Relaxed structures from a DFT study of the etch step HCl(g) → Cl (on 3 Cu) + H (on 3 Cu) (HCl breaking its H-Cl bond) on bare Cu(111)

They can include metastable forms and reference structures, such as a clean host or a free molecule. Learned potentials proposed many of the starting structures, and made any amorphous part.

A slab (ClCu64H), relaxed in r2SCAN+rVV10 with the first 32 atoms held:
66
Lattice="10.07 0 0 -5.035 8.7209 0 0 0 22.5" pbc="T T F"
Cu 0 1.454 6
Cu 2.518 1.454 6
Cu 5.035 1.454 6
Cu 7.553 1.454 6
Cu -1.259 3.634 6
Cu 1.259 3.634 6
Cu 3.776 3.634 6
Cu 6.294 3.634 6
Cu -2.517 5.814 6
Cu 0 5.814 6
Cu 2.517 5.814 6
Cu 5.035 5.814 6
Cu -3.776 7.994 6
Cu -1.259 7.994 6
Cu 1.259 7.994 6
Cu 3.776 7.994 6
Cu 1.259 0.727 8.056
Cu 3.776 0.727 8.056
Cu 6.294 0.727 8.056
Cu 8.811 0.727 8.056
Cu 0 2.907 8.056
Cu 2.517 2.907 8.056
Cu 5.035 2.907 8.056
Cu 7.552 2.907 8.056
Cu -1.259 5.087 8.056
Cu 1.259 5.087 8.056
Cu 3.776 5.087 8.056
Cu 6.294 5.087 8.056
Cu -2.518 7.267 8.056
Cu 0 7.267 8.056
Cu 2.518 7.267 8.056
Cu 5.035 7.267 8.056
Cu 2.507 0.005 10.097
Cu 5.027 0.006 10.095
Cu 7.546 0.005 10.097
Cu 10.062 0.005 10.1
Cu 1.251 2.183 10.1
Cu 3.769 2.184 10.102
Cu 6.285 2.184 10.101
Cu 8.803 2.184 10.099
Cu -0.008 4.366 10.106
Cu 2.51 4.365 10.101
Cu 5.027 4.365 10.1
Cu 7.544 4.365 10.101
Cu -1.266 6.544 10.103
Cu 1.249 6.544 10.103
Cu 3.769 6.546 10.099
Cu 6.285 6.546 10.1
Cu -0.01 1.459 12.136
Cu 2.507 1.459 12.138
Cu 5.025 1.458 12.142
Cu 7.543 1.459 12.138
Cu -1.272 3.635 12.135
Cu 1.251 3.635 12.134
Cu 3.767 3.638 12.137
Cu 6.282 3.638 12.137
Cu -2.533 5.82 12.135
Cu -0.01 5.818 12.149
Cu 2.512 5.82 12.134
Cu 5.025 5.82 12.137
Cu -3.786 8 12.136
Cu -1.269 8.007 12.128
Cu 1.248 8.007 12.128
Cu 3.766 8.001 12.135
H -0.031 7.238 14.344
Cl -0.001 6.294 15.238
